Relaxed structures from a DFT study of these cases:
- bulk polar (Pca21) Hf0.5Zr0.5O2; ordered alloy, stress-free
- bulk NiAs-type MoN; stress-free
- a shorted capacitor of polar (Pca21) Hf0.5Zr0.5O2 (111) between N-ended MoN(0001) electrodes; 6 cation planes thick, ordered alloy, NiAs-type MoN strained to fit the film, abrupt single-domain model

They can include metastable forms, forms that only their symmetry keeps from distorting, and reference structures, such as a clean host or a free molecule. Many lattices were held, and may come from another functional. Learned potentials proposed many of the starting structures, and made any amorphous part.

A periodic stack of film and electrode (12 Hf, 21 Mo, 28 N, 48 O and 12 Zr atoms), relaxed in r2SCAN+rVV10 with its third lattice vector free:
121
Lattice="-3.4862 6.227 0 -7.2698 0 0 1.2107 -0.4636 27.82" pbc="T T T"
Hf -9.009 3.272 0.199
O -3.336 1.982 0.506
O -8.86 5.288 0.833
O -7.082 3.016 0.951
O -0.537 0.374 1.682
O -4.709 3.618 2.021
O -3.364 0.057 2.176
O -1.926 3.242 2.291
O -5.502 1.145 2.847
Hf -3.56 2.031 2.795
Zr -7.267 2.12 2.854
Zr -8.679 5.287 2.974
Hf -5.171 5.356 3.016
O -6.975 4.126 3.508
O -1.694 1.225 3.789
O -3.246 5.069 3.868
O -4.063 2.479 4.694
O -8.136 5.815 4.994
O -6.83 2.144 5.093
O -5.373 5.335 5.166
O -1.707 3.291 5.729
Hf -7.025 4.157 5.723
Zr -3.508 4.234 5.814
Zr -1.422 1.174 5.893
Hf -5.177 1.249 6.025
O -6.987 0.013 6.458
O -3.222 0.975 6.848
O -5.217 3.36 6.763
O -7.57 4.624 7.634
O -0.846 1.725 7.924
O -3.047 4.26 8.037
O -5.37 1.225 8.15
Hf 0.232 0.053 8.682
O -5.189 5.416 8.679
Zr -3.502 0.121 8.778
Zr -4.903 3.298 8.861
Hf -8.655 3.366 8.961
O -3.2 2.133 9.415
O -8.708 5.474 9.736
O -6.707 3.106 9.803
O -0.319 0.542 10.587
O -4.345 3.84 10.862
O -3.033 0.167 10.993
O -1.566 3.312 11.091
Hf -3.25 2.19 11.634
O -5.199 1.292 11.705
Zr -6.998 2.25 11.733
Zr -8.361 5.395 11.8
Hf -4.861 5.487 11.948
O -6.651 4.265 12.379
O -2.897 5.149 12.65
O -1.413 1.361 12.762
O -3.864 2.737 13.492
O -4.155 -0.177 13.798
O -6.529 2.391 13.962
O -5.047 5.443 14.084
O -8.611 3.555 14.437
Hf -6.768 4.393 14.636
Hf -4.952 1.359 14.747
Zr -3.156 4.367 14.662
O -6.575 0.145 14.826
Zr -0.94 1.326 14.824
O -2.96 1.682 15.604
O -4.964 3.447 15.635
N -7.551 2.576 16.835
N -6.97 5.261 16.807
N -0.915 -0.026 16.872
N -5.468 0.902 16.9
N -2.395 4.378 16.863
N -2.924 1.716 16.961
N -4.952 3.501 16.988
Mo -8.061 4.095 18.121
Mo -2.816 5.896 18.144
Mo -3.986 0.518 18.201
Mo -1.348 1.435 18.2
Mo -6.033 2.32 18.227
Mo -3.391 3.227 18.24
Mo -5.446 5.015 18.193
N -0.863 -0.052 19.592
N -5.537 0.823 19.597
N -2.917 1.702 19.607
N -7.591 2.633 19.612
N -4.965 3.516 19.627
N -2.315 4.416 19.581
N -6.996 5.262 19.583
Mo 0.689 -0.336 21.106
Mo -3.995 0.526 21.125
Mo -1.39 1.417 21.113
Mo -6.033 2.312 21.118
Mo -3.384 3.216 21.11
Mo -8.051 4.144 21.098
Mo -5.442 5.02 21.112
N -2.461 0.265 22.614
N -7.094 1.144 22.601
N -4.459 2.034 22.593
N -1.844 2.925 22.564
N -6.5 3.826 22.59
N -3.875 4.711 22.568
N -8.536 5.621 22.611
Mo 0.672 -0.344 24.028
Mo -1.383 1.427 24.017
Mo -6.003 2.333 24.021
Mo -3.39 3.225 24.008
Mo -8.078 4.111 23.997
Mo -5.422 5.006 24.009
Mo -3.992 0.564 24.085
N -1.827 2.913 25.216
N -3.876 4.707 25.246
N 0.17 1.16 25.332
N -4.47 2.096 25.332
N -6.512 3.827 25.283
N -8.566 5.58 25.34
N -2.434 0.23 25.369
O -6.533 3.886 26.608
O 0.121 1.15 26.691
O -2.208 3.771 27.381
O -4.429 0.779 27.556
Hf -2.263 5.722 27.6
Zr -2.617 -0.365 27.712
Zr -4.017 2.768 27.787
O -4.354 4.907 27.794
